Relaxed crystal structures

ZnGaON (Pmc21), relaxed in r2SCAN+rVV10:
{"group": "Pmc2_1", "cell": {"a": 3.219, "b": 5.523, "c": 5.216}, "sites": [["Zn", "2a", 0, 0.1745, 0], ["Ga", "2b", 0.5, 0.348, 0.4848], ["O", "2a", 0, 0.1804, 0.6021], ["N", "2b", 0.5, 0.3362, 0.124]]}

Li2PbZnO4 (I-4), relaxed in r2SCAN+rVV10:
{"group": "I-4", "cell": {"a": 4.551, "c": 9.356}, "sites": [["Li", "2a", 0, 0, 0], ["Li", "2c", 0, 0.5, 0.25], ["Zn", "2d", 0, 0.5, 0.75], ["Pb", "2b", 0, 0, 0.5], ["O", "8g", 0.2385, 0.2377, 0.1295]]}

Li2PbZnO4 (I-42m), relaxed in r2SCAN+rVV10:
{"group": "I-42m", "cell": {"a": 4.708, "c": 8.64}, "sites": [["Zn", "2a", 0, 0, 0], ["Pb", "2b", 0, 0, 0.5], ["Li", "4d", 0, 0.5, 0.25], ["O", "8i", 0.2393, 0.2393, 0.1324]]}

LiZn2InO4 (I-4), relaxed in r2SCAN+rVV10:
{"group": "I-4", "cell": {"a": 4.636, "c": 9.047}, "sites": [["Zn", "2a", 0, 0, 0], ["Li", "2c", 0, 0.5, 0.25], ["Zn", "2d", 0, 0.5, 0.75], ["In", "2b", 0, 0, 0.5], ["O", "8g", 0.2416, 0.2406, 0.1291]]}

Ag2ZnSiO4 (I-4), relaxed in r2SCAN+rVV10:
{"group": "I-4", "cell": {"a": 4.986, "c": 8.199}, "sites": [["Ag", "2a", 0, 0, 0], ["Ag", "2c", 0, 0.5, 0.25], ["Zn", "2d", 0, 0.5, 0.75], ["Si", "2b", 0, 0, 0.5], ["O", "8g", 0.3466, 0.2772, 0.1127]]}

Li2PbZnO4 (Pc), relaxed in r2SCAN+rVV10:
{"group": "Pn", "cell": {"a": 6.515, "b": 5.715, "c": 5.193, "beta": 89.93}, "sites": [["Pb", "2a", 0, 0.8478, 0], ["Li", "2a", 0.4996, 0.819, 0], ["Zn", "2a", 0.2511, 0.3476, -0.0011], ["Li", "2a", 0.7487, 0.3422, -0.0011], ["O", "2a", -0.0033, 0.8368, 0.4039], ["O", "2a", 0.5009, 0.81, 0.3743], ["O", "2a", 0.2436, 0.3351, 0.3766], ["O", "2a", 0.7568, 0.3335, 0.3731]]}

Li2PbZnO4 (Pmn21), relaxed in r2SCAN+rVV10:
{"group": "Pmn2_1", "cell": {"a": 6.62, "b": 5.605, "c": 5.189}, "sites": [["Pb", "2a", 0, 0.8269, 0], ["Zn", "2a", 0.5, 0.8115, 0.0006], ["Li", "4b", 0.2503, 0.333, -0.0024], ["O", "2a", 0, 0.8433, 0.4033], ["O", "2a", 0.5, 0.8199, 0.3784], ["O", "4b", 0.2418, 0.3434, 0.3704]]}

Li2PbZnO4 (I-4m2), relaxed in r2SCAN+rVV10:
{"group": "I-4m2", "cell": {"a": 4.366, "c": 8.669}, "sites": [["Pb", "2a", 0, 0, 0], ["Li", "2b", 0, 0, 0.5], ["Zn", "2c", 0, 0.5, 0.25], ["Li", "2d", 0, 0.5, 0.75], ["O", "4e", 0, 0, 0.2425], ["O", "4f", 0, 0.5, 0.0104]]}
